Relaxed surfaces of TiV5C6 (C2/m)

Miller indices refer to the conventional cell with roughly a = 5.1 Å, b = 8.9 Å, c = 5.1 Å, beta = 109.5°. A slab's termination, or an adsorbate's site, needn't be the most stable one. Unless it was free, the lattice is the bulk crystal's, which may come from another functional.

A (10-1) slab (30 C, 5 Ti and 25 V atoms), relaxed in r2SCAN:
60
Lattice="5.9014 0 0 0 8.8508 0 0 0 23.0831" pbc="T T F"
C 0 0 7.332
C 2.945 0 7.33
C 2.978 2.927 7.329
C 5.877 2.921 7.331
C 2.978 5.924 7.329
C 5.877 5.929 7.331
Ti 1.472 4.425 7.387
V 1.469 1.46 7.513
V 4.433 1.469 7.522
V 4.416 4.425 7.503
V 1.469 7.391 7.513
V 4.433 7.382 7.522
C 1.458 1.489 9.449
C 4.445 1.496 9.44
C 1.476 4.425 9.441
C 4.414 4.425 9.411
C 1.458 7.362 9.449
C 4.445 7.354 9.44
V 0.022 0 9.491
Ti 2.945 0 9.501
V 0.038 2.977 9.483
V 2.901 2.973 9.489
V 0.038 5.873 9.483
V 2.901 5.878 9.489
C 5.889 0 11.512
V 1.475 1.472 11.542
V 4.426 1.48 11.542
C 0.017 2.933 11.538
C 2.934 2.933 11.545
V 1.475 4.425 11.542
Ti 4.426 4.425 11.542
C 0.017 5.918 11.538
C 2.934 5.918 11.545
V 1.475 7.379 11.542
V 4.426 7.371 11.542
C 2.963 0 11.571
Ti 0.005 0 13.582
V 2.928 0 13.592
C 1.493 1.489 13.634
C 4.407 1.496 13.643
V 0.05 2.973 13.594
V 2.912 2.977 13.6
C 1.475 4.425 13.642
V 0.05 5.878 13.594
V 2.912 5.873 13.6
C 1.493 7.362 13.634
C 4.407 7.354 13.643
C 4.438 4.425 13.672
V 1.481 1.46 15.571
V 4.419 1.469 15.561
V 4.436 4.425 15.58
V 1.481 7.391 15.571
V 4.419 7.382 15.561
Ti 1.478 4.425 15.696
C 0.005 0 15.753
C 2.951 0 15.751
C 2.975 2.921 15.752
C 5.874 2.927 15.754
C 2.975 5.929 15.752
C 5.874 5.924 15.754

A (131) slab (30 C, 5 Ti and 25 V atoms), relaxed in r2SCAN:
60
Lattice="6.5976 0 0 -2.64 7.9183 0 0 0 23.0977" pbc="T T F"
C 1.973 0.661 7.343
C 3.306 3.264 7.325
C 0.621 4.602 7.338
C -1.947 5.949 7.337
C 1.973 7.298 7.309
C 5.929 1.981 7.365
Ti 2.635 5.28 7.387
V 6.585 0.013 7.524
V 3.968 1.325 7.532
V 1.312 2.627 7.519
V -1.316 3.947 7.512
V -0.016 6.606 7.522
C 3.984 1.33 9.448
C 1.313 2.656 9.449
C 5.277 3.958 9.421
C -0.006 6.575 9.443
Ti 1.979 0.659 9.513
V -0.651 1.983 9.498
V 3.253 3.363 9.494
V 0.713 4.632 9.488
C 2.633 5.281 9.453
V 4.558 5.925 9.488
V 2.004 7.195 9.494
C 3.931 7.913 9.457
V 6.596 0 11.549
V 1.312 2.64 11.536
Ti 5.276 3.959 11.549
C 0.679 4.626 11.545
C -1.975 5.956 11.547
V -0.008 6.589 11.536
C 1.979 7.261 11.516
C 1.975 0.657 11.582
V 3.962 1.328 11.562
C 5.93 1.961 11.551
C 3.275 3.291 11.552
V 2.642 5.278 11.562
C 0.024 0.004 13.641
V 1.95 0.722 13.603
V -0.604 1.992 13.609
C 1.321 2.637 13.644
V 3.241 3.286 13.61
V 0.701 4.555 13.604
C 2.641 5.261 13.649
V 4.605 5.935 13.6
C -0.03 6.587 13.649
Ti 1.975 7.259 13.584
C 3.96 1.342 13.655
C 5.275 3.959 13.677
V 3.97 1.311 15.576
V 5.27 3.971 15.585
V 2.643 5.291 15.578
V -0.014 6.593 15.566
V -2.631 7.904 15.574
Ti 1.319 2.638 15.711
C -1.975 5.937 15.733
C 1.981 0.62 15.789
C 5.901 1.968 15.761
C 3.333 3.315 15.76
C 0.648 4.653 15.773
C 1.981 7.256 15.755
